Relaxed point defects in Cd4SiTe6 (Cc)

Each is one defect in a periodic cell, named by the atoms that it adds and removes. Nearby atoms may have rearranged, and its site needn't be the most stable one. Unless it was free, the lattice is the bulk crystal's, which may come from another functional.

One interstitial H atom (Cd24HSi6Te36, charge +1), loosely relaxed in r2SCAN+rVV10:
67
Lattice="-4.619 0 12.9352 -6.8949 11.9415 -0.0066 -6.8949 -11.9415 -0.0066" pbc="T T T"
Cd -9.157 -7.168 0.132
Cd -2.231 -3.138 0.079
Te -9.362 -2.052 0.128
Te -2.499 1.951 0.118
Te -9.375 5.976 0.066
Te -6.139 -7.891 2.229
Te -6.199 0.016 2.224
Te -6.172 8.031 2.206
Te -9.4 2.388 2.442
Cd -3.435 0.766 2.533
Te -5.838 -3.94 2.634
Cd -10.333 -3.198 2.555
Te -12.737 0.078 2.62
Te -5.818 4.042 2.628
Cd -10.666 5.638 2.551
Te -9.576 -5.99 2.726
Te -2.641 -2.01 2.708
H -10.168 1.113 3.199
Si -7.136 10.033 3.346
Si -7.186 -5.917 3.352
Si -7.062 2.045 3.368
Cd -13.54 2.275 4.414
Cd -6.605 6.276 4.412
Cd -6.593 -1.683 4.485
Te -9.43 -10.072 4.981
Te -9.385 -2.118 4.993
Te -9.393 5.919 5.043
Te -6.968 -6.195 5.81
Te -13.859 -2.225 5.795
Te -7.038 1.75 5.811
Cd -9.205 -4.537 6.475
Cd -9.254 3.466 6.455
Cd -9.166 11.414 6.469
Te -11.687 -5.984 6.574
Te -4.757 -1.977 6.609
Cd -11.439 -0.861 6.611
Te -11.691 1.969 6.552
Cd -4.569 3.132 6.614
Cd -11.464 7.144 6.652
Te -8.501 -8.073 8.665
Te -8.498 -0.116 8.676
Te -8.491 7.855 8.69
Cd -12.649 -4.819 8.991
Cd -5.753 -0.814 9.007
Cd -12.648 3.173 8.958
Te -8.122 -4.076 9.098
Te -15.007 -0.1 9.108
Te -8.141 3.882 9.076
Te -11.867 -2.033 9.198
Te -4.982 1.972 9.204
Te -11.873 5.952 9.225
Si -9.466 -10.085 9.788
Si -9.463 -2.125 9.805
Si -9.46 5.842 9.807
Cd -8.952 -6.277 10.844
Cd -15.808 -2.321 10.877
Cd -8.913 1.672 10.856
Te -11.731 -5.917 11.445
Te -11.701 2.102 11.416
Te -11.695 10.045 11.439
Te -16.194 2.171 12.248
Te -9.294 -1.791 12.264
Te -9.285 6.161 12.267
Cd -13.766 0.74 12.847
Cd -11.533 -11.436 12.917
Cd -11.491 -3.502 12.882
Cd -11.504 4.494 12.921

One interstitial H atom (Cd24HSi6Te36, charge -1), loosely relaxed in r2SCAN+rVV10:
67
Lattice="-4.619 0 12.9352 -6.8949 11.9415 -0.0066 -6.8949 -11.9415 -0.0066" pbc="T T T"
Cd -6.978 -11.491 0.032
Cd -2.274 -3.14 0.03
Te -2.53 1.981 0.041
Cd -6.869 4.519 0.025
Cd -9.147 -7.157 0.111
Te -9.366 -1.989 0.102
Cd -9.151 0.845 0.132
Te -9.366 5.962 0.121
Te -6.174 -7.925 2.22
Te -6.138 0.113 2.206
Te -6.115 8.106 2.18
Te -5.704 -3.983 2.531
Cd -3.394 0.857 2.503
Cd -10.329 4.735 2.528
Cd -10.251 -3.174 2.574
Te -2.642 -1.936 2.593
Te -12.808 0.166 2.621
Te -9.519 -5.995 2.707
Te -9.563 1.939 2.749
Te -5.85 4.094 2.664
Si -7.106 -5.88 3.305
Si -7.153 2.099 3.339
Si -7.16 10.072 3.328
Cd -6.516 -1.819 4.282
Cd -6.633 6.38 4.412
Cd -13.433 2.399 4.569
H -11.719 -0.302 4.748
Te -9.378 -10.054 4.98
Te -9.192 -2.222 4.995
Te -9.409 5.866 4.962
Te -14.156 -2.447 5.733
Te -6.89 -6.23 5.766
Te -7.028 1.796 5.794
Cd -9.129 -4.606 6.427
Cd -11.627 -0.934 6.394
Cd -9.228 11.403 6.435
Te -11.659 -5.993 6.534
Cd -4.587 3.108 6.55
Cd -9.268 3.478 6.463
Te -4.81 -1.959 6.56
Cd -11.408 7.165 6.598
Te -11.707 2.11 6.785
Te -8.502 -0.073 8.631
Te -8.533 -8.006 8.717
Te -8.443 7.871 8.717
Cd -12.593 -4.809 8.945
Te -11.852 -2.013 9.015
Cd -5.776 -0.796 8.974
Te -15 -0.054 9.047
Te -8.144 -4.083 9.088
Cd -12.661 3.405 9.056
Te -8.146 3.916 9.098
Te -4.971 1.977 9.17
Te -11.86 6.153 9.26
Si -9.473 -2.093 9.717
Si -9.465 -10.065 9.793
Si -9.456 5.878 9.824
Cd -15.798 -2.229 10.846
Cd -8.995 1.691 10.828
Cd -8.944 -6.262 10.923
Te -11.732 -5.867 11.436
Te -11.712 10.037 11.387
Te -11.76 2.148 11.452
Te -9.333 -1.762 12.181
Te -16.225 2.129 12.247
Te -9.274 6.191 12.28
Cd -11.522 -3.45 12.898
